Relaxed structures from a DFT study of these cases:
- a regular Si-Si bond with added NH near the interface of SiO2 on Si(001) (model 2)
- a regular Si-Si bond near the interface of SiO2 on Si(001) (model 2)

They can include metastable forms and reference structures, such as a clean host or a free molecule. Learned potentials proposed many of the starting structures, and made any amorphous part.

A periodic cell (H7NO84Si167, charge -2), relaxed in r2SCAN:
259
Lattice="12.1738 0 0 0 12.1738 0 0.0833 -0.0539 29.9199" pbc="T T T"
H 12.083 8.151 0.037
Si 9.051 6.935 0.22
Si 7.034 10.745 0.544
O 7.84 7.938 0.64
Si 4.088 5.226 0.662
Si 0.926 0.411 0.831
O 8.557 5.559 0.912
O 3.818 6.776 1.039
H 3.51 1.233 1.059
Si 10.057 3.011 1.089
Si 11.144 7.739 1.095
O 2.033 11.413 1.121
Si 4.897 1.749 1.204
Si 0.017 4.09 1.223
Si 10.908 11.64 1.255
O 2.968 9.087 1.849
Si 7.306 8.833 1.939
Si 6.13 0.043 2.21
Si 8.719 4.581 2.229
Si 1.126 2.327 2.305
Si 4.722 3.744 2.363
Si 3.521 7.64 2.4
Si 2.498 10.549 2.438
Si 9.904 1.148 2.467
Si 12.043 6.058 2.465
Si 10.976 9.648 2.454
Si 6.725 4.258 3.523
Si 5.572 7.987 3.482
Si 7.915 0.651 3.624
Si 9.014 9.174 3.611
Si 4.332 11.484 3.603
Si 2.951 2.986 3.682
Si 1.787 6.665 3.702
Si 10.251 5.452 3.809
Si 0.622 10.208 3.814
Si 11.625 1.806 3.871
Si 6.103 6.112 4.872
Si 3.664 1.145 4.968
Si 7.288 2.466 4.974
Si 2.378 4.823 5.043
Si 9.631 7.338 5.037
Si 4.917 9.693 4.993
Si 8.475 10.98 5.002
Si 0.032 12.093 5.118
Si 10.942 3.65 5.152
Si 1.197 8.418 5.161
Si 5.472 1.812 6.344
Si 4.273 5.465 6.3
Si 1.875 0.549 6.407
Si 9.086 3.018 6.42
Si 7.838 6.685 6.383
Si 11.484 7.869 6.438
Si 3.082 9.079 6.388
Si 6.683 10.34 6.383
Si 10.319 11.524 6.394
Si 0.596 4.252 6.478
Si 6.076 -0.014 7.726
Si 9.721 1.179 7.749
Si 4.857 3.639 7.712
Si 3.653 7.253 7.734
Si 1.228 2.378 7.762
Si 8.478 4.859 7.755
Si 12.128 6.071 7.811
Si 7.261 8.515 7.751
Si 10.919 9.715 7.771
Si 2.453 10.899 7.758
Si 7.904 0.547 9.089
Si 11.563 1.759 9.11
Si 3.044 3.013 9.111
Si 6.662 4.228 9.117
Si 10.299 5.441 9.142
Si 1.814 6.702 9.117
Si 5.44 7.901 9.113
Si 9.09 9.106 9.114
Si 0.595 10.323 9.103
Si 4.263 11.547 9.1
Si 7.266 2.348 10.433
Si 2.418 4.855 10.444
Si 3.632 1.167 10.48
Si 10.926 3.581 10.458
Si 6.06 6.081 10.459
Si 9.706 7.299 10.478
Si 1.193 8.526 10.494
Si 4.842 9.737 10.471
Si 8.517 10.932 10.492
Si 12.172 12.116 10.512
Si 5.464 1.741 11.833
Si 9.093 2.913 11.781
Si 0.584 4.235 11.788
Si 4.236 5.464 11.81
Si 7.882 6.708 11.825
Si 11.519 7.929 11.848
Si 3.007 9.175 11.848
Si 6.669 10.35 11.818
Si 1.829 0.532 11.885
Si 10.352 11.492 11.886
Si 8.459 4.776 13.029
Si 1.231 2.422 13.135
Si 4.875 3.605 13.125
Si 12.082 6.058 13.12
Si 3.609 7.322 13.126
Si 9.712 1.132 13.228
Si 7.305 8.577 13.187
Si 10.949 9.695 13.325
Si 6.024 12.098 13.261
Si 2.412 10.909 13.366
Si 10.21 5.393 14.399
Si 1.745 6.717 14.411
Si 11.593 1.833 14.488
Si 3.088 2.984 14.478
Si 6.696 4.217 14.465
Si 5.446 7.946 14.462
Si 7.861 0.502 14.601
Si 9.082 9.157 14.677
Si 0.569 10.316 14.792
Si 4.27 11.461 14.763
Si 2.546 4.927 15.648
Si 6.203 6.14 15.711
Si 9.195 7.041 15.732
Si 7.401 2.443 15.826
Si 10.972 3.67 15.825
Si 12.157 0.145 16.022
Si 3.691 1.25 15.968
Si 1.179 8.339 16.049
Si 4.896 9.532 16.135
Si 8.5 10.982 16.164
O 7.694 6.611 16.327
Si 0.702 4.428 16.984
Si 4.18 5.987 17.011
N 10.174 7.012 17.129
Si 10.106 0.299 17.246
Si 5.597 1.97 17.191
Si 9.349 2.613 17.172
Si 3.244 8.202 17.306
Si 1.837 0.826 17.356
Si 11.822 7.228 17.509
Si 6.805 9.922 17.565
O 0.379 5.809 17.844
H 9.652 6.707 17.945
O 5.356 3.298 18.111
O 6.104 0.831 18.236
H 2.212 11.841 18.209
Si 1.532 2.903 18.506
O 9.111 3.363 18.65
Si 4.296 4.376 18.689
O 2.998 8.495 18.921
O 11.681 7.912 18.984
O 10.237 10.115 19.035
Si 6.059 11.593 19.006
O 2.939 3.553 19.062
Si 7.41 8.422 19.429
Si 10.59 11.662 19.37
O 6.417 7.114 19.537
O 8.991 7.944 19.622
O 4.558 11.421 19.615
Si 10.453 8.672 19.699
O 0.529 2.872 19.79
O 12.138 11.791 19.89
O 4.917 4.966 20.069
Si 8.933 3.163 20.245
O 7.076 11.663 20.276
O 7.953 1.918 20.534
Si 3.002 8.342 20.532
Si 5.462 6.373 20.64
H 7.105 9.22 20.638
O 9.672 12.1 20.642
O 2.391 0.083 20.852
O 10.356 2.824 20.929
Si 8.169 0.395 21.031
O 8.296 4.459 20.992
O 4.18 7.311 20.993
Si 3.708 11.308 20.977
O 1.54 7.924 21.087
Si 0.815 -0.014 21.225
Si 11.941 2.759 21.193
O 11.065 8.864 21.184
O 3.302 9.771 21.207
Si 0.106 7.995 21.838
O 0.236 1.359 21.857
O 6.359 5.974 21.941
O 11.704 6.485 21.868
O 0.124 3.932 22.225
O 4.615 11.734 22.239
Si 7.384 4.768 22.309
O 0.716 11.01 22.334
H 8.003 0.273 22.482
O 6.623 3.398 22.746
Si 12.022 5.337 22.945
O 0.243 8.674 23.315
O 8.282 5.209 23.589
Si 0.104 10.264 23.615
O 1.179 5.801 23.712
Si 4.641 0.021 23.78
O 4.993 1.589 23.769
O 10.751 10.777 23.794
O 10.845 5.301 24.035
Si 6.15 2.645 24.101
O 3.187 11.94 24.441
Si 9.456 4.781 24.627
O 5.752 11.409 24.633
O 9.588 3.167 24.729
O 7.366 1.848 24.828
O 8.24 10.636 24.766
O 5.623 6.362 24.946
O 6.35 8.883 24.94
O 0.979 10.607 24.938
O 3.265 5.207 24.989
Si 9.758 11.097 25.031
O 5.538 3.758 25.085
O 9.694 0.537 25.245
Si 1.682 5.4 25.18
Si 6.762 10.39 25.352
Si 8.865 1.914 25.45
Si 4.767 5.101 25.496
Si 2.429 11.028 25.533
O 0.998 3.971 25.578
Si 6.069 7.606 25.874
O 3.326 9.729 25.888
O 9.218 5.445 26.084
O 1.32 6.61 26.198
O 10.338 10.168 26.215
O 2.94 2.517 26.565
O 7.401 7.243 26.711
O 0.485 1.551 26.797
Si 1.388 2.921 26.762
O 4.874 7.918 26.915
O 2.223 11.797 26.936
O 8.789 2.239 27.023
O 6.704 10.525 26.978
O 4.742 5.169 27.109
H 3.626 2.636 27.231
Si 8.288 6.018 27.282
Si 3.753 9.008 27.287
O 12.047 8.5 27.48
Si 1.118 7.426 27.59
Si 11.156 9.873 27.569
Si 0.93 0.243 27.685
O 7.304 4.813 27.755
O 12.048 11.204 27.825
O 2.451 8.298 27.925
O 5.435 2.916 28.07
O 1.095 3.708 28.122
O 5.539 0.298 28.231
Si 5.77 4.508 28.156
O 4.445 10.062 28.311
Si 5.868 10.871 28.363
O 9.277 0.144 28.479
Si 8.889 1.717 28.538
O 9.159 6.584 28.523
O 0.937 6.28 28.731
O 10.027 9.791 28.746
Si 5.872 1.672 29.038
O 1.257 0.771 29.177
O 7.466 1.838 29.287
Si 1.302 4.778 29.301
O 9.903 2.637 29.386
O 5.483 5.126 29.607
Si 9.399 11.09 29.583
O 2.885 4.689 29.705

A periodic cell (H7NO84Si167), relaxed in r2SCAN:
259
Lattice="12.1738 0 0 0 12.1738 0 0.0833 -0.0539 29.9199" pbc="T T T"
H 12.111 8.181 0.049
Si 9.063 6.956 0.204
Si 7.035 10.754 0.53
O 7.842 7.94 0.648
Si 4.096 5.241 0.654
Si 0.923 0.419 0.822
O 8.591 5.582 0.918
O 3.828 6.789 1.042
H 3.517 1.233 1.088
Si 10.054 3.016 1.087
Si 11.153 7.761 1.086
O 2.029 11.426 1.131
Si 4.902 1.76 1.203
Si 0.017 4.103 1.213
Si 10.902 11.652 1.259
Si 7.303 8.845 1.926
O 2.962 9.097 1.87
Si 6.133 0.053 2.199
Si 8.718 4.595 2.221
Si 1.117 2.341 2.299
Si 4.721 3.755 2.359
Si 3.517 7.646 2.398
Si 2.495 10.562 2.441
Si 9.899 1.157 2.472
Si 12.037 6.071 2.457
Si 10.976 9.659 2.458
Si 6.721 4.273 3.522
Si 5.567 7.998 3.487
Si 7.907 0.665 3.626
Si 9.012 9.19 3.61
Si 4.335 11.493 3.598
Si 2.941 3.005 3.671
Si 1.776 6.676 3.695
Si 10.253 5.462 3.811
Si 0.618 10.225 3.817
Si 11.622 1.819 3.866
Si 6.104 6.124 4.882
Si 3.654 1.159 4.961
Si 7.284 2.479 4.981
Si 2.368 4.837 5.04
Si 9.612 7.351 5.034
Si 4.913 9.709 4.999
Si 8.465 10.995 5.005
Si 10.945 3.659 5.149
Si 0.019 12.109 5.112
Si 1.195 8.428 5.154
Si 5.46 1.826 6.336
Si 4.265 5.475 6.296
Si 1.861 0.566 6.396
Si 9.085 3.036 6.417
Si 7.829 6.702 6.392
Si 11.473 7.887 6.42
Si 3.075 9.089 6.385
Si 6.676 10.356 6.389
Si 10.308 11.542 6.389
Si 0.592 4.271 6.474
Si 6.066 0.008 7.723
Si 4.846 3.651 7.705
Si 3.647 7.266 7.728
Si 2.438 10.918 7.742
Si 9.715 1.196 7.751
Si 1.22 2.397 7.758
Si 8.468 4.871 7.757
Si 12.111 6.088 7.804
Si 7.247 8.527 7.755
Si 10.903 9.728 7.764
Si 7.896 0.58 9.093
Si 11.56 1.779 9.113
Si 3.03 3.034 9.11
Si 6.651 4.24 9.111
Si 10.29 5.457 9.144
Si 1.8 6.713 9.107
Si 5.427 7.912 9.114
Si 9.077 9.116 9.109
Si 0.584 10.332 9.095
Si 4.239 11.574 9.079
Si 2.399 4.873 10.448
Si 4.799 9.762 10.442
Si 3.627 1.187 10.475
Si 7.261 2.381 10.45
Si 10.92 3.601 10.463
Si 6.051 6.088 10.457
Si 9.692 7.311 10.475
Si 1.179 8.534 10.486
Si 8.499 10.943 10.473
Si 12.169 12.129 10.5
Si 5.45 1.77 11.836
Si 9.088 2.955 11.801
Si 0.57 4.26 11.803
Si 4.225 5.482 11.809
Si 7.867 6.716 11.818
Si 11.508 7.931 11.843
Si 2.989 9.189 11.842
Si 6.618 10.39 11.766
Si 1.831 0.55 11.879
Si 10.342 11.494 11.86
Si 1.225 2.435 13.132
Si 4.86 3.63 13.131
Si 8.466 4.819 13.078
Si 3.599 7.339 13.122
Si 7.226 8.61 13.103
Si 9.69 1.127 13.198
Si 12.071 6.079 13.154
Si 6.003 12.115 13.245
Si 10.938 9.704 13.314
Si 2.399 10.921 13.365
Si 11.577 1.788 14.441
Si 1.748 6.746 14.42
Si 3.069 3.012 14.487
Si 6.689 4.228 14.476
Si 10.223 5.414 14.482
Si 5.437 7.954 14.455
Si 8.985 9.182 14.544
Si 7.845 0.509 14.579
Si 0.568 10.311 14.798
Si 4.264 11.472 14.758
Si 2.529 4.96 15.667
Si 6.214 6.157 15.718
Si 9.166 7.139 15.687
Si 7.387 2.439 15.825
Si 10.951 3.588 15.782
Si 12.15 0.14 16.006
Si 3.672 1.263 15.959
Si 1.269 8.373 16.076
Si 4.93 9.546 16.135
Si 8.481 10.968 16.121
O 7.706 6.635 16.321
Si 0.627 4.425 16.93
N 10.215 7.663 16.923
Si 4.192 6.003 17.019
Si 10.103 0.252 17.226
Si 5.581 1.962 17.19
Si 9.338 2.573 17.174
H 9.973 8.618 17.184
Si 1.809 0.87 17.343
Si 3.304 8.234 17.325
Si 11.808 7.351 17.455
O 12.174 5.789 17.611
Si 6.83 9.911 17.566
O 5.336 3.291 18.1
O 6.089 0.807 18.209
H 2.175 11.891 18.206
Si 1.494 2.959 18.501
O 9.127 3.321 18.642
Si 4.296 4.382 18.692
O 3.037 8.511 18.932
O 2.913 3.593 19.031
O 11.707 7.895 18.983
O 10.245 10.058 19.023
Si 6.054 11.579 19.002
Si 7.431 8.38 19.433
Si 10.584 11.61 19.36
O 6.415 7.092 19.521
O 9.001 7.909 19.644
O 4.552 11.397 19.596
Si 10.464 8.62 19.725
O 0.508 2.903 19.786
O 12.13 11.766 19.869
O 4.918 4.954 20.07
Si 8.933 3.143 20.244
O 7.064 11.651 20.27
O 7.951 1.895 20.517
Si 3.027 8.344 20.548
Si 5.473 6.36 20.643
H 7.102 9.207 20.613
O 9.658 12.063 20.615
O 2.384 0.057 20.819
O 10.349 2.798 20.936
Si 8.165 0.376 21.024
O 8.294 4.441 20.977
O 4.194 7.299 20.996
Si 3.713 11.304 20.973
O 1.559 7.925 21.082
Si 0.812 -0.037 21.206
Si 11.933 2.75 21.198
O 11.083 8.841 21.195
O 3.333 9.766 21.232
O 0.243 1.342 21.827
O 6.375 5.966 21.936
O 11.737 6.469 21.864
Si 0.133 7.981 21.851
O 0.117 3.911 22.241
O 4.615 11.772 22.222
Si 7.398 4.757 22.304
O 0.712 10.994 22.32
H 8.011 0.254 22.475
O 6.633 3.393 22.747
Si 12.036 5.325 22.951
O 0.265 8.665 23.324
O 8.302 5.204 23.577
Si 0.11 10.256 23.613
O 1.2 5.785 23.709
Si 4.642 0.033 23.773
O 4.993 1.601 23.784
O 10.756 10.765 23.795
O 10.862 5.31 24.044
Si 6.162 2.647 24.106
O 3.19 11.94 24.433
Si 9.471 4.783 24.623
O 5.754 11.411 24.617
O 9.604 3.17 24.734
O 7.379 1.843 24.825
O 8.246 10.648 24.771
O 5.629 6.369 24.942
O 6.358 8.89 24.943
O 0.982 10.613 24.935
O 3.277 5.192 25.001
Si 9.766 11.1 25.03
O 5.567 3.764 25.097
O 9.711 0.54 25.25
Si 1.695 5.392 25.181
Si 6.765 10.4 25.343
Si 8.878 1.915 25.445
Si 4.784 5.104 25.495
Si 2.434 11.03 25.526
O 1.004 3.969 25.587
Si 6.073 7.612 25.871
O 3.33 9.731 25.886
O 9.223 5.449 26.08
O 1.329 6.604 26.198
O 10.341 10.176 26.223
O 2.94 2.492 26.574
O 7.401 7.246 26.716
O 0.481 1.55 26.803
Si 1.393 2.915 26.761
O 4.881 7.923 26.916
O 2.225 11.795 26.933
O 8.788 2.243 27.023
O 6.698 10.544 26.975
O 4.761 5.179 27.111
H 3.637 2.655 27.22
Si 8.297 6.026 27.274
Si 3.754 9.007 27.281
O 12.049 8.497 27.485
Si 1.124 7.427 27.582
Si 11.165 9.872 27.567
Si 0.934 0.241 27.679
O 7.327 4.82 27.777
O 12.055 11.202 27.846
O 2.454 8.297 27.926
O 5.448 2.928 28.077
O 1.111 3.701 28.131
O 5.52 0.302 28.248
Si 5.788 4.52 28.154
O 4.441 10.059 28.317
Si 5.854 10.876 28.348
O 9.297 0.153 28.483
Si 8.888 1.722 28.532
O 9.171 6.601 28.517
O 0.939 6.286 28.735
O 10.037 9.791 28.756
Si 5.875 1.679 29.034
O 1.26 0.774 29.178
O 7.468 1.817 29.295
Si 1.309 4.785 29.29
O 9.886 2.651 29.396
O 5.492 5.133 29.613
Si 9.407 11.094 29.572
O 2.885 4.694 29.727

A periodic cell (H7NO84Si167, charge -1, net moment 1 μB), relaxed in r2SCAN:
259
Lattice="12.1738 0 0 0 12.1738 0 0.0833 -0.0539 29.9199" pbc="T T T"
H 12.1 8.16 0.045
Si 9.059 6.94 0.214
Si 7.036 10.745 0.541
O 7.844 7.934 0.645
Si 4.096 5.23 0.66
Si 0.928 0.411 0.829
O 8.576 5.565 0.919
O 3.829 6.78 1.041
H 3.517 1.229 1.08
Si 10.059 3.009 1.09
Si 11.151 7.745 1.093
O 2.035 11.415 1.127
Si 4.902 1.751 1.208
Si 0.021 4.091 1.22
Si 10.908 11.642 1.259
Si 7.308 8.834 1.935
O 2.971 9.088 1.86
Si 6.136 0.045 2.207
Si 8.723 4.583 2.228
Si 1.127 2.329 2.304
Si 4.726 3.747 2.364
Si 3.524 7.639 2.401
Si 2.501 10.551 2.44
Si 9.908 1.148 2.474
Si 12.044 6.059 2.463
Si 10.98 9.649 2.457
Si 6.728 4.261 3.526
Si 5.574 7.987 3.486
Si 7.917 0.653 3.627
Si 9.017 9.176 3.612
Si 4.338 11.485 3.603
Si 2.952 2.992 3.679
Si 1.787 6.666 3.7
Si 10.257 5.451 3.813
Si 0.625 10.211 3.816
Si 11.63 1.807 3.873
Si 6.109 6.114 4.88
Si 3.666 1.148 4.967
Si 7.292 2.467 4.98
Si 2.379 4.826 5.044
Si 9.627 7.339 5.037
Si 4.921 9.695 4.996
Si 8.475 10.982 5.004
Si 0.034 12.094 5.118
Si 10.949 3.649 5.154
Si 1.202 8.418 5.159
Si 5.473 1.813 6.343
Si 4.275 5.466 6.301
Si 1.878 0.55 6.406
Si 9.091 3.021 6.421
Si 7.839 6.689 6.391
Si 11.484 7.873 6.43
Si 3.084 9.079 6.388
Si 6.685 10.341 6.386
Si 10.32 11.527 6.392
Si 0.6 4.256 6.479
Si 6.076 -0.012 7.725
Si 4.86 3.64 7.71
Si 3.656 7.256 7.734
Si 9.724 1.179 7.751
Si 1.232 2.38 7.761
Si 8.479 4.86 7.758
Si 12.126 6.075 7.81
Si 7.261 8.518 7.757
Si 10.918 9.717 7.769
Si 2.457 10.902 7.756
Si 7.906 0.551 9.089
Si 11.568 1.76 9.111
Si 3.047 3.015 9.11
Si 6.664 4.229 9.118
Si 10.301 5.444 9.144
Si 1.813 6.703 9.113
Si 5.44 7.903 9.116
Si 9.091 9.109 9.116
Si 0.596 10.324 9.099
Si 4.264 11.549 9.1
Si 7.268 2.351 10.435
Si 2.417 4.857 10.442
Si 3.635 1.169 10.481
Si 10.928 3.582 10.456
Si 6.062 6.083 10.462
Si 9.706 7.302 10.477
Si 1.193 8.527 10.49
Si 4.84 9.74 10.473
Si 8.517 10.934 10.492
Si 12.176 12.115 10.51
Si 5.466 1.743 11.832
Si 9.095 2.915 11.782
Si 0.586 4.236 11.785
Si 4.236 5.466 11.809
Si 7.882 6.71 11.825
Si 11.52 7.929 11.844
Si 3.005 9.178 11.847
Si 6.669 10.351 11.817
Si 1.833 0.535 11.885
Si 10.354 11.494 11.885
Si 8.458 4.778 13.029
Si 1.231 2.424 13.135
Si 4.875 3.606 13.12
Si 12.084 6.058 13.117
Si 3.607 7.325 13.124
Si 9.714 1.134 13.228
Si 7.303 8.579 13.187
Si 10.949 9.696 13.326
Si 6.026 12.099 13.259
Si 2.411 10.911 13.369
Si 10.213 5.392 14.395
Si 1.744 6.717 14.408
Si 11.594 1.835 14.488
Si 3.088 2.986 14.474
Si 6.695 4.217 14.461
Si 5.444 7.947 14.46
Si 7.863 0.502 14.597
Si 9.078 9.158 14.677
Si 0.567 10.317 14.793
Si 4.274 11.463 14.761
Si 2.546 4.928 15.645
Si 6.2 6.139 15.708
Si 9.195 7.038 15.728
Si 7.402 2.443 15.823
Si 10.974 3.672 15.823
Si 12.154 0.145 16.021
Si 3.688 1.251 15.964
Si 1.178 8.338 16.046
Si 4.895 9.531 16.136
Si 8.498 10.981 16.164
O 7.693 6.608 16.316
Si 0.706 4.428 16.986
Si 4.178 5.987 17.01
N 10.175 6.996 17.121
Si 10.106 0.296 17.248
Si 5.597 1.971 17.188
Si 9.348 2.616 17.173
Si 3.24 8.203 17.306
Si 1.835 0.823 17.355
Si 11.82 7.227 17.505
Si 6.803 9.922 17.567
O 0.389 5.814 17.838
H 9.644 6.732 17.946
O 5.358 3.303 18.098
O 6.1 0.826 18.225
H 2.208 11.83 18.196
Si 1.531 2.899 18.509
O 9.109 3.366 18.646
Si 4.296 4.374 18.689
O 2.997 8.492 18.918
O 11.677 7.926 18.968
O 10.212 10.115 19.043
Si 6.054 11.594 19.007
O 2.942 3.545 19.053
Si 7.41 8.414 19.426
Si 10.581 11.658 19.378
O 6.408 7.115 19.536
O 8.99 7.927 19.601
O 4.553 11.422 19.61
Si 10.446 8.67 19.697
O 0.528 2.868 19.788
O 12.131 11.782 19.887
O 4.918 4.963 20.065
Si 8.93 3.166 20.244
O 7.075 11.665 20.271
O 7.947 1.921 20.523
Si 2.998 8.34 20.532
Si 5.458 6.37 20.642
H 7.121 9.222 20.631
O 9.666 12.109 20.645
O 2.384 0.076 20.843
O 10.354 2.823 20.921
Si 8.162 0.402 21.031
O 8.293 4.461 20.99
O 4.172 7.303 20.989
Si 3.704 11.307 20.975
O 1.533 7.928 21.079
Si 0.809 -0.022 21.224
Si 11.937 2.755 21.193
O 11.056 8.854 21.181
O 3.305 9.768 21.203
Si 0.101 7.99 21.837
O 0.228 1.351 21.851
O 6.356 5.972 21.94
O 11.707 6.477 21.863
O 0.123 3.926 22.225
O 4.611 11.737 22.235
Si 7.383 4.767 22.31
O 0.711 11.002 22.332
H 7.99 0.283 22.481
O 6.624 3.397 22.747
Si 12.023 5.331 22.944
O 0.237 8.669 23.314
O 8.282 5.21 23.588
Si 0.102 10.259 23.616
O 1.18 5.796 23.71
Si 4.638 0.021 23.779
O 4.99 1.589 23.769
O 10.75 10.774 23.798
O 10.846 5.298 24.033
Si 6.149 2.644 24.102
O 3.185 11.936 24.439
Si 9.456 4.781 24.625
O 5.75 11.408 24.631
O 9.585 3.167 24.731
O 7.363 1.846 24.831
O 8.239 10.638 24.77
O 5.622 6.361 24.948
O 6.348 8.883 24.944
O 0.979 10.601 24.938
O 3.263 5.204 24.995
Si 9.757 11.098 25.034
O 5.539 3.757 25.088
Si 1.68 5.398 25.18
O 9.693 0.537 25.25
Si 6.76 10.391 25.352
Si 8.863 1.914 25.451
Si 4.767 5.1 25.497
Si 2.429 11.024 25.531
O 0.994 3.971 25.582
Si 6.068 7.606 25.876
O 3.327 9.727 25.891
O 9.22 5.447 26.083
O 1.316 6.608 26.199
O 10.336 10.171 26.222
O 2.939 2.508 26.555
O 7.4 7.243 26.715
O 0.482 1.55 26.802
Si 1.389 2.918 26.759
O 4.875 7.916 26.92
O 2.221 11.794 26.935
O 8.785 2.24 27.026
O 6.699 10.529 26.98
O 4.745 5.167 27.112
H 3.628 2.63 27.218
Si 8.29 6.019 27.279
Si 3.752 9.004 27.288
O 12.045 8.497 27.486
Si 1.118 7.425 27.588
Si 11.158 9.871 27.571
Si 0.93 0.241 27.684
O 7.311 4.813 27.761
O 12.049 11.202 27.837
O 2.45 8.295 27.928
O 5.441 2.916 28.073
O 1.111 3.702 28.126
O 5.531 0.295 28.244
Si 5.776 4.508 28.154
O 4.442 10.057 28.319
Si 5.861 10.868 28.36
O 9.286 0.146 28.484
Si 8.888 1.717 28.538
O 9.163 6.586 28.522
O 0.938 6.279 28.734
O 10.03 9.789 28.754
Si 5.874 1.672 29.039
O 1.26 0.769 29.179
O 7.467 1.826 29.296
Si 1.308 4.778 29.297
O 9.896 2.64 29.393
O 5.489 5.123 29.61
Si 9.403 11.09 29.581
O 2.887 4.69 29.721
